Relaxed structures: Fd-3m HfMo2(111) on C2/m Nb2Se(100)

4 cells of HfMo2(111) on 3 of Nb2Se(100), with [1-21] along [001]; the film is strained by +0.9% and −3.5% in the plane and +1.1% along its normal. The learned potential PET-MAD placed the film on the substrate, for up to three pairs of terminations. DFT then relaxed up to 6 Å on each side of the interface, with the rest of the substrate held and the rest of the film rigid, and the same atoms of each slab alone.

The interface (24 Hf, 48 Mo, 48 Nb and 24 Se atoms), relaxed in r2SCAN+rVV10:
144
Lattice="0 9.3116 0 -10.2791 0 0 0 0 38.4" pbc="T T F"
Se -8.566 2.308 6.554
Se -5.139 2.308 6.554
Se -1.713 2.308 6.554
Nb -6.854 4.332 6.707
Nb -3.428 4.332 6.707
Nb -0.001 4.332 6.707
Nb -8.564 6.531 7.055
Nb -5.138 6.531 7.055
Nb -1.711 6.531 7.055
Se -6.853 8.538 7.418
Se -3.427 8.538 7.418
Se 0 8.538 7.418
Nb -10.277 1.603 8.538
Nb -6.851 1.603 8.538
Nb -3.425 1.603 8.538
Nb -8.565 3.943 8.909
Nb -5.139 3.943 8.909
Nb -1.712 3.943 8.909
Nb -6.852 6.265 9.207
Nb -3.426 6.265 9.207
Nb 0.001 6.265 9.207
Nb -8.567 8.632 9.496
Nb -5.141 8.632 9.496
Nb -1.714 8.632 9.496
Se -8.566 1.712 10.546
Se -5.139 1.712 10.546
Se -1.713 1.712 10.546
Nb -6.853 3.658 11.329
Nb -3.426 3.658 11.329
Nb 0 3.658 11.329
Nb -8.566 5.97 11.352
Nb -5.14 5.97 11.352
Nb -1.713 5.97 11.352
Se -6.853 7.956 11.48
Se -3.426 7.956 11.48
Se 0 7.956 11.48
Se -6.853 1.972 13.588
Se -3.426 1.972 13.588
Se 0 1.972 13.588
Nb -8.566 3.958 13.716
Nb -5.14 3.958 13.716
Nb -1.713 3.958 13.716
Nb -6.853 6.27 13.739
Nb -3.426 6.27 13.739
Nb 0 6.27 13.739
Se -5.14 8.228 14.447
Se -8.569 8.229 14.477
Se -1.706 8.23 14.475
Nb -5.14 1.332 15.555
Nb -8.572 1.351 15.576
Nb -1.705 1.351 15.577
Nb -6.867 3.685 15.917
Nb -3.413 3.684 15.916
Nb -10.277 3.697 15.957
Nb -8.591 5.948 16.129
Nb -5.139 5.938 16.071
Nb -1.684 5.949 16.126
Nb -3.432 8.313 16.446
Nb -10.277 8.348 16.468
Nb -6.845 8.31 16.451
Se -6.819 1.35 17.626
Se -3.458 1.353 17.622
Se -10.278 1.418 17.694
Nb -5.143 3.297 18.115
Nb -8.486 3.299 18.215
Nb -1.787 3.296 18.221
Nb -6.896 5.702 18.408
Nb -3.365 5.691 18.392
Se -5.13 7.7 18.417
Se -8.526 7.818 18.417
Se -1.755 7.816 18.412
Nb -0.001 5.826 18.628
Mo -6.415 8.99 20.534
Mo -5.168 1.953 20.626
Mo -0.019 1.967 20.571
Mo -8.995 4.344 20.603
Mo -6.458 4.325 20.61
Mo -3.868 4.335 20.602
Mo -1.338 4.356 20.612
Mo -9.05 9.029 20.644
Mo -3.913 8.997 20.556
Mo -1.275 9.043 20.634
Mo -7.821 6.657 20.729
Mo -2.51 6.673 20.725
Hf -7.745 1.981 22.165
Hf -2.58 1.986 22.167
Hf -5.164 6.679 22.191
Hf -0.023 6.653 22.249
Mo -5.161 3.534 22.781
Mo -0.023 3.491 22.836
Mo -7.728 8.216 22.804
Mo -2.594 8.216 22.807
Hf -5.162 0.429 23.271
Hf -0.023 0.437 23.341
Hf -7.722 5.084 23.364
Hf -2.603 5.085 23.361
Mo -7.721 0.427 24.984
Mo -2.602 0.428 24.985
Mo -9.006 2.746 24.992
Mo -6.447 2.742 24.981
Mo -3.876 2.743 24.981
Mo -1.317 2.747 24.993
Mo -5.162 5.071 24.986
Mo -0.022 5.08 24.981
Mo -9.016 7.407 25.002
Mo -6.44 7.405 24.988
Mo -3.884 7.405 24.99
Mo -1.307 7.407 25.001
Hf -5.161 0.411 26.649
Hf -0.022 0.411 26.649
Hf -7.731 5.067 26.649
Hf -2.591 5.067 26.649
Mo -7.731 1.958 27.197
Mo -2.592 1.958 27.197
Mo -5.161 6.614 27.197
Mo -0.022 6.614 27.197
Hf -5.159 3.508 27.729
Hf -0.019 3.508 27.729
Hf -7.729 8.164 27.729
Hf -2.589 8.164 27.729
Mo -9.013 1.17 29.374
Mo -6.438 1.17 29.373
Mo -3.873 1.17 29.374
Mo -1.298 1.17 29.373
Mo -7.727 3.493 29.373
Mo -2.588 3.493 29.373
Mo -9.008 5.826 29.373
Mo -6.443 5.826 29.374
Mo -3.868 5.826 29.373
Mo -1.304 5.826 29.374
Mo -5.157 8.149 29.373
Mo -0.018 8.149 29.373
Hf -5.154 3.504 31.001
Hf -0.014 3.504 31.001
Hf -7.723 8.16 31.001
Hf -2.584 8.16 31.001
Mo -5.153 0.368 31.535
Mo -0.014 0.368 31.535
Mo -7.723 5.023 31.535
Mo -2.584 5.023 31.535
Hf -7.727 1.916 31.964
Hf -2.588 1.916 31.964
Hf -5.157 6.571 31.964
Hf -0.018 6.571 31.964

The strained slab of Fd-3m HfMo2(111) alone (24 Hf and 48 Mo atoms), relaxed in r2SCAN+rVV10:
72
Lattice="0 9.3116 0 -10.2791 0 0 0 0 25.6" pbc="T T F"
Mo -10.223 1.964 7.136
Mo -5.084 1.966 7.136
Mo -1.379 4.25 7.141
Mo -6.522 4.251 7.141
Mo -8.997 4.466 7.11
Mo -3.859 4.468 7.111
Mo -7.654 6.625 7.139
Mo -2.514 6.621 7.137
Mo -9.09 8.908 7.14
Mo -3.95 8.907 7.141
Mo -6.427 9.125 7.11
Mo -1.29 9.122 7.11
Hf -7.719 2.008 8.667
Hf -2.579 2.007 8.667
Hf -5.15 6.664 8.667
Hf -0.01 6.663 8.667
Mo -5.148 3.546 9.273
Mo -0.009 3.546 9.273
Mo -7.718 8.202 9.273
Mo -2.579 8.201 9.273
Hf -5.147 0.448 9.783
Hf -0.008 0.447 9.783
Hf -7.717 5.103 9.783
Hf -2.577 5.103 9.784
Mo -7.721 0.44 11.447
Mo -2.582 0.44 11.447
Mo -6.442 2.76 11.444
Mo -1.303 2.76 11.444
Mo -5.152 5.096 11.447
Mo -0.012 5.096 11.447
Mo -9.012 7.416 11.445
Mo -3.873 7.416 11.445
Mo -9.004 2.759 11.451
Mo -3.864 2.759 11.451
Mo -6.434 7.415 11.451
Mo -1.294 7.415 11.451
Hf -5.155 0.424 13.113
Hf -0.015 0.424 13.113
Hf -7.725 5.08 13.113
Hf -2.585 5.08 13.113
Mo -7.725 1.971 13.661
Mo -2.586 1.971 13.661
Mo -5.155 6.627 13.661
Mo -0.016 6.627 13.661
Hf -5.153 3.521 14.192
Hf -0.013 3.521 14.192
Hf -7.722 8.177 14.192
Hf -2.583 8.177 14.192
Mo -9.007 1.183 15.838
Mo -6.432 1.183 15.837
Mo -3.867 1.183 15.838
Mo -1.292 1.183 15.837
Mo -7.721 3.506 15.837
Mo -2.581 3.506 15.837
Mo -9.001 5.839 15.837
Mo -6.437 5.839 15.838
Mo -3.862 5.839 15.837
Mo -1.297 5.839 15.838
Mo -5.151 8.162 15.837
Mo -0.011 8.162 15.837
Hf -5.147 3.517 17.464
Hf -0.008 3.517 17.464
Hf -7.717 8.173 17.464
Hf -2.578 8.173 17.464
Mo -5.147 0.381 17.999
Mo -0.007 0.381 17.999
Mo -7.717 5.036 17.999
Mo -2.577 5.036 17.999
Hf -7.721 1.929 18.427
Hf -2.581 1.929 18.427
Hf -5.151 6.584 18.427
Hf -0.012 6.584 18.427

The interface (24 Hf, 48 Mo, 48 Nb and 24 Se atoms), relaxed in r2SCAN+rVV10:
144
Lattice="0 9.3116 0 -10.2791 0 0 0 0 38.4" pbc="T T F"
Se -8.566 2.308 6.675
Se -5.139 2.308 6.675
Se -1.713 2.308 6.675
Nb -6.854 4.332 6.828
Nb -3.428 4.332 6.828
Nb -0.001 4.332 6.828
Nb -8.564 6.531 7.176
Nb -5.138 6.531 7.176
Nb -1.711 6.531 7.176
Se -6.853 8.538 7.54
Se -3.427 8.538 7.54
Se 0 8.538 7.54
Nb -10.277 1.603 8.659
Nb -6.851 1.603 8.659
Nb -3.425 1.603 8.659
Nb -8.565 3.943 9.03
Nb -5.139 3.943 9.03
Nb -1.712 3.943 9.03
Nb -6.852 6.265 9.328
Nb -3.426 6.265 9.328
Nb 0.001 6.265 9.328
Nb -8.567 8.632 9.617
Nb -5.141 8.632 9.617
Nb -1.714 8.632 9.617
Se -8.566 1.712 10.667
Se -5.139 1.712 10.667
Se -1.713 1.712 10.667
Nb -6.853 3.658 11.45
Nb -3.426 3.658 11.45
Nb 0 3.658 11.45
Nb -8.566 5.97 11.473
Nb -5.14 5.97 11.473
Nb -1.713 5.97 11.473
Se -6.853 7.956 11.601
Se -3.426 7.956 11.601
Se 0 7.956 11.601
Se -6.853 1.972 13.71
Se -3.426 1.972 13.71
Se 0 1.972 13.71
Nb -8.566 3.958 13.837
Nb -5.14 3.958 13.837
Nb -1.713 3.958 13.837
Nb -6.853 6.27 13.86
Nb -3.426 6.27 13.86
Nb 0 6.27 13.86
Se -8.548 8.221 14.616
Se -5.157 8.221 14.616
Se -1.713 8.261 14.61
Nb -8.598 1.329 15.688
Nb -5.107 1.329 15.687
Nb -1.712 1.354 15.716
Nb -6.852 3.66 16.01
Nb -3.423 3.634 16.082
Nb -0.002 3.634 16.083
Nb -8.557 5.939 16.224
Nb -5.147 5.939 16.224
Nb -1.714 5.963 16.189
Nb -10.271 8.346 16.599
Nb -3.434 8.346 16.598
Nb -6.853 8.25 16.652
Se -6.852 1.314 17.65
Se -10.272 1.381 17.902
Se -3.432 1.382 17.901
Nb -8.473 3.219 18.312
Nb -5.231 3.218 18.314
Nb -3.308 5.797 18.331
Nb -0.119 5.797 18.328
Nb -1.712 3.343 18.454
Se -1.713 7.879 18.526
Nb -6.851 5.553 18.553
Se -8.528 7.683 18.703
Se -5.176 7.686 18.702
Hf -6.855 0.531 20.262
Hf -1.714 0.491 20.371
Mo -9.534 1.977 20.603
Mo -4.171 1.974 20.606
Hf -9.334 4.975 20.589
Hf -4.373 4.975 20.591
Mo -1.714 6.398 20.653
Mo -6.854 6.771 20.831
Hf -6.853 3.475 21.287
Hf -9.437 8.147 21.398
Hf -4.268 8.146 21.398
Hf -1.713 3.505 21.482
Mo -8.141 1.175 22.919
Mo -5.566 1.175 22.917
Mo -3.009 1.156 22.971
Mo -0.419 1.155 22.968
Mo -9.419 3.458 23.029
Mo -4.287 3.458 23.028
Mo -2.99 5.833 23.027
Mo -0.438 5.832 23.027
Mo -6.853 8.18 22.983
Mo -1.713 8.156 22.966
Mo -8.13 5.829 23.055
Mo -5.576 5.829 23.057
Hf -6.857 3.469 24.635
Hf -9.427 8.162 24.637
Hf -4.287 8.162 24.637
Hf -1.717 3.481 24.664
Mo -6.857 0.379 25.186
Mo -1.718 0.376 25.205
Mo -9.421 5.034 25.226
Mo -4.291 5.034 25.225
Hf -9.426 1.93 25.766
Hf -4.286 1.93 25.766
Hf -6.856 6.585 25.766
Hf -1.716 6.585 25.766
Mo -6.857 1.919 27.402
Mo -1.718 1.919 27.402
Mo -5.569 4.249 27.403
Mo -0.429 4.249 27.403
Mo -8.143 4.251 27.386
Mo -3.004 4.251 27.386
Mo -9.427 6.575 27.402
Mo -4.288 6.575 27.402
Mo -8.139 8.905 27.403
Mo -5.573 8.907 27.386
Mo -2.999 8.905 27.403
Mo -0.434 8.907 27.386
Hf -9.431 1.914 29.027
Hf -4.292 1.914 29.027
Hf -6.862 6.57 29.027
Hf -1.722 6.57 29.027
Mo -6.825 3.449 29.567
Mo -1.686 3.449 29.567
Mo -9.395 8.105 29.567
Mo -4.256 8.105 29.567
Hf -6.837 0.356 30.152
Hf -1.697 0.356 30.152
Hf -9.406 5.011 30.152
Hf -4.267 5.011 30.152
Mo -9.399 0.399 31.612
Mo -4.26 0.399 31.612
Mo -8.212 2.677 31.586
Mo -3.073 2.677 31.586
Mo -6.829 5.055 31.612
Mo -1.69 5.055 31.612
Mo -5.642 7.333 31.586
Mo -0.503 7.333 31.586
Mo -5.559 2.62 31.822
Mo -0.42 2.62 31.822
Mo -8.129 7.276 31.822
Mo -2.99 7.276 31.822

The strained slab of Fd-3m HfMo2(111) alone (24 Hf and 48 Mo atoms), relaxed in r2SCAN+rVV10:
72
Lattice="0 9.3116 0 -10.2791 0 0 0 0 25.6" pbc="T T F"
Hf -6.853 0.368 7.067
Hf -1.714 0.368 7.066
Hf -9.423 5.023 7.066
Hf -4.284 5.024 7.066
Mo -9.418 1.909 7.479
Mo -4.278 1.91 7.479
Mo -6.848 6.565 7.479
Mo -1.708 6.565 7.479
Hf -6.853 3.447 8.092
Hf -1.713 3.447 8.091
Hf -9.422 8.103 8.091
Hf -4.283 8.103 8.092
Mo -8.139 1.117 9.681
Mo -5.571 1.116 9.677
Mo -3 1.118 9.681
Mo -0.431 1.116 9.676
Mo -9.424 3.452 9.675
Mo -4.284 3.453 9.675
Mo -8.141 5.772 9.677
Mo -5.57 5.773 9.681
Mo -3.001 5.772 9.677
Mo -0.43 5.773 9.681
Mo -6.854 8.108 9.675
Mo -1.714 8.108 9.675
Hf -6.859 3.443 11.315
Hf -1.72 3.443 11.315
Hf -9.429 8.099 11.315
Hf -4.29 8.099 11.316
Mo -6.862 0.339 11.872
Mo -1.722 0.339 11.872
Mo -9.431 4.994 11.872
Mo -4.292 4.994 11.872
Hf -9.429 1.882 12.436
Hf -4.289 1.882 12.436
Hf -6.859 6.538 12.436
Hf -1.719 6.538 12.436
Mo -6.861 1.872 14.072
Mo -1.721 1.872 14.072
Mo -8.146 4.204 14.056
Mo -5.572 4.201 14.074
Mo -3.007 4.204 14.056
Mo -0.433 4.201 14.074
Mo -9.43 6.527 14.072
Mo -4.291 6.527 14.072
Mo -8.142 8.857 14.074
Mo -5.576 8.859 14.056
Mo -3.002 8.857 14.074
Mo -0.437 8.859 14.056
Hf -9.434 1.867 15.698
Hf -4.295 1.867 15.698
Hf -6.865 6.522 15.698
Hf -1.725 6.522 15.698
Mo -6.828 3.402 16.238
Mo -1.689 3.402 16.238
Mo -9.398 8.057 16.238
Mo -4.259 8.057 16.238
Hf -6.84 0.308 16.823
Hf -1.7 0.308 16.823
Hf -9.409 4.964 16.823
Hf -4.27 4.964 16.823
Mo -9.402 0.352 18.283
Mo -4.263 0.352 18.283
Mo -8.215 2.629 18.257
Mo -3.076 2.629 18.257
Mo -6.832 5.008 18.283
Mo -1.693 5.008 18.283
Mo -5.646 7.285 18.257
Mo -0.506 7.285 18.257
Mo -5.562 2.573 18.492
Mo -0.423 2.573 18.492
Mo -8.132 7.228 18.492
Mo -2.993 7.228 18.492

The interface (24 Hf, 48 Mo, 48 Nb and 24 Se atoms), relaxed in r2SCAN+rVV10:
144
Lattice="0 9.3116 0 -10.2791 0 0 0 0 40.32" pbc="T T F"
Se -8.566 2.308 7.432
Se -5.139 2.308 7.432
Se -1.713 2.308 7.432
Nb -6.854 4.332 7.585
Nb -3.428 4.332 7.585
Nb -0.001 4.332 7.585
Nb -8.564 6.531 7.933
Nb -5.138 6.531 7.933
Nb -1.711 6.531 7.933
Se -6.853 8.538 8.296
Se -3.427 8.538 8.296
Se 0 8.538 8.296
Nb -10.277 1.603 9.416
Nb -6.851 1.603 9.416
Nb -3.425 1.603 9.416
Nb -8.565 3.943 9.787
Nb -5.139 3.943 9.787
Nb -1.712 3.943 9.787
Nb -6.852 6.265 10.085
Nb -3.426 6.265 10.085
Nb 0.001 6.265 10.085
Nb -8.567 8.632 10.374
Nb -5.141 8.632 10.374
Nb -1.714 8.632 10.374
Se -8.566 1.712 11.424
Se -5.139 1.712 11.424
Se -1.713 1.712 11.424
Nb -6.853 3.658 12.207
Nb -3.426 3.658 12.207
Nb 0 3.658 12.207
Nb -8.566 5.97 12.23
Nb -5.14 5.97 12.23
Nb -1.713 5.97 12.23
Se -6.853 7.956 12.357
Se -3.426 7.956 12.357
Se 0 7.956 12.357
Se -6.853 1.972 14.466
Se -3.426 1.972 14.466
Se 0 1.972 14.466
Nb -8.566 3.958 14.594
Nb -5.14 3.958 14.594
Nb -1.713 3.958 14.594
Nb -6.853 6.27 14.617
Nb -3.426 6.27 14.617
Nb 0 6.27 14.617
Se -8.521 8.213 15.381
Se -1.758 8.213 15.381
Se -5.14 8.132 15.47
Nb -8.574 1.326 16.39
Nb -5.14 1.306 16.384
Nb -1.705 1.326 16.39
Nb -6.839 3.645 16.848
Nb -3.441 3.645 16.848
Nb 0 3.649 16.791
Nb -8.555 5.911 16.942
Nb -1.725 5.911 16.942
Nb -5.14 5.842 17.214
Nb 0 8.349 17.326
Nb -6.847 8.154 17.482
Nb -3.433 8.154 17.482
Se -6.859 1.292 18.357
Se -3.42 1.292 18.357
Se 0 1.444 18.412
Nb -0.001 5.871 19.011
Nb -5.14 3.061 19.119
Nb -8.454 3.199 19.268
Nb -1.825 3.199 19.267
Se -8.695 7.899 19.37
Se -1.584 7.9 19.37
Nb -7.373 5.675 19.463
Nb -2.907 5.676 19.465
Se -5.139 7.491 19.602
Hf -7.437 0.354 20.766
Hf -2.848 0.352 20.765
Hf -5.141 5.064 20.916
Hf -0.002 4.621 21.07
Mo -6.427 2.678 22.142
Mo -3.859 2.676 22.143
Mo -9.007 7.239 22.088
Mo -1.277 7.239 22.087
Mo -0.003 0.247 22.217
Mo -8.954 2.47 22.218
Mo -1.332 2.471 22.218
Mo -7.679 4.847 22.277
Mo -2.605 4.846 22.277
Mo -6.404 7.302 22.28
Mo -3.88 7.301 22.279
Mo -5.142 0.308 22.378
Hf -7.714 0.245 23.888
Hf -2.571 0.245 23.888
Hf -5.143 4.924 23.948
Hf -0.003 4.912 23.955
Mo -7.731 6.472 24.428
Mo -2.554 6.472 24.428
Mo -5.143 1.818 24.458
Mo -0.003 1.754 24.458
Hf -0.003 7.987 24.924
Hf -7.705 3.34 24.976
Hf -2.58 3.34 24.976
Hf -5.143 7.987 25.013
Mo -8.996 1.005 26.645
Mo -6.427 1.006 26.645
Mo -3.857 1.005 26.645
Mo -1.287 1.006 26.645
Mo -5.142 3.334 26.645
Mo -0.002 3.334 26.645
Mo -8.997 5.662 26.645
Mo -6.427 5.661 26.645
Mo -3.857 5.662 26.645
Mo -1.287 5.661 26.645
Mo -7.712 7.99 26.645
Mo -2.572 7.99 26.645
Hf -7.71 3.33 28.273
Hf -2.57 3.33 28.273
Hf -5.14 7.986 28.273
Hf -0.001 7.986 28.273
Mo -7.709 0.22 28.838
Mo -2.569 0.22 28.838
Mo -5.139 4.876 28.838
Mo 0.001 4.876 28.838
Hf -10.278 1.776 29.369
Hf -5.138 1.776 29.369
Hf -7.708 6.432 29.369
Hf -2.568 6.432 29.369
Mo -7.706 1.749 31.015
Mo -2.566 1.749 31.015
Mo -9.004 4.1 31.022
Mo -6.406 4.099 31.026
Mo -3.864 4.1 31.022
Mo -1.266 4.099 31.026
Mo -10.276 6.404 31.015
Mo -5.136 6.404 31.015
Mo -8.976 8.755 31.026
Mo -6.434 8.756 31.022
Mo -3.836 8.755 31.026
Mo -1.294 8.756 31.022
Hf -10.275 1.768 32.518
Hf -5.136 1.768 32.518
Hf -7.706 6.423 32.518
Hf -2.566 6.423 32.518
Mo -7.711 3.291 32.988
Mo -2.572 3.291 32.988
Mo -5.141 7.947 32.988
Mo -0.002 7.947 32.988

The strained slab of Fd-3m HfMo2(111) alone (24 Hf and 48 Mo atoms), relaxed in r2SCAN+rVV10:
72
Lattice="0 9.3116 0 -10.2791 0 0 0 0 25.6" pbc="T T F"
Hf -7.738 0.288 6.728
Hf -2.599 0.287 6.728
Hf -10.251 4.945 6.728
Hf -5.112 4.944 6.727
Mo -5.149 0.238 8.114
Mo -0.009 0.239 8.113
Mo -8.975 2.611 8.1
Mo -6.446 2.61 8.097
Mo -3.834 2.611 8.101
Mo -1.307 2.609 8.097
Mo -7.706 4.894 8.113
Mo -2.566 4.894 8.112
Mo -9.022 7.267 8.1
Mo -6.41 7.264 8.097
Mo -3.882 7.267 8.1
Mo -1.27 7.264 8.098
Hf -7.715 0.257 9.76
Hf -2.575 0.257 9.761
Hf -5.144 4.912 9.76
Hf -0.005 4.912 9.76
Mo -5.145 1.801 10.321
Mo -0.006 1.801 10.322
Mo -7.713 6.457 10.322
Mo -2.574 6.457 10.322
Hf -7.715 3.345 10.848
Hf -2.575 3.345 10.848
Hf -5.144 8.001 10.848
Hf -0.004 8.001 10.848
Mo -8.998 1.017 12.509
Mo -6.429 1.018 12.509
Mo -3.859 1.017 12.509
Mo -1.29 1.018 12.509
Mo -5.144 3.345 12.509
Mo -0.004 3.345 12.509
Mo -8.999 5.674 12.509
Mo -6.429 5.672 12.509
Mo -3.859 5.674 12.509
Mo -1.289 5.672 12.509
Mo -7.714 8.001 12.509
Mo -2.574 8.001 12.509
Hf -7.712 3.341 14.137
Hf -2.572 3.341 14.137
Hf -5.142 7.997 14.137
Hf -0.003 7.997 14.137
Mo -7.711 0.232 14.702
Mo -2.571 0.232 14.702
Mo -5.141 4.888 14.702
Mo -0.002 4.888 14.702
Hf -5.14 1.788 15.233
Hf -0.001 1.788 15.233
Hf -7.71 6.444 15.233
Hf -2.571 6.444 15.233
Mo -7.708 1.76 16.879
Mo -2.568 1.76 16.879
Mo -9.006 4.111 16.886
Mo -6.408 4.111 16.89
Mo -3.866 4.111 16.886
Mo -1.268 4.111 16.89
Mo -10.278 6.416 16.879
Mo -5.138 6.416 16.879
Mo -8.978 8.767 16.89
Mo -6.436 8.767 16.886
Mo -3.838 8.767 16.89
Mo -1.296 8.767 16.886
Hf -10.278 1.779 18.382
Hf -5.138 1.779 18.382
Hf -7.708 6.435 18.382
Hf -2.568 6.435 18.382
Mo -7.713 3.303 18.852
Mo -2.574 3.303 18.852
Mo -5.144 7.959 18.852
Mo -0.004 7.959 18.852
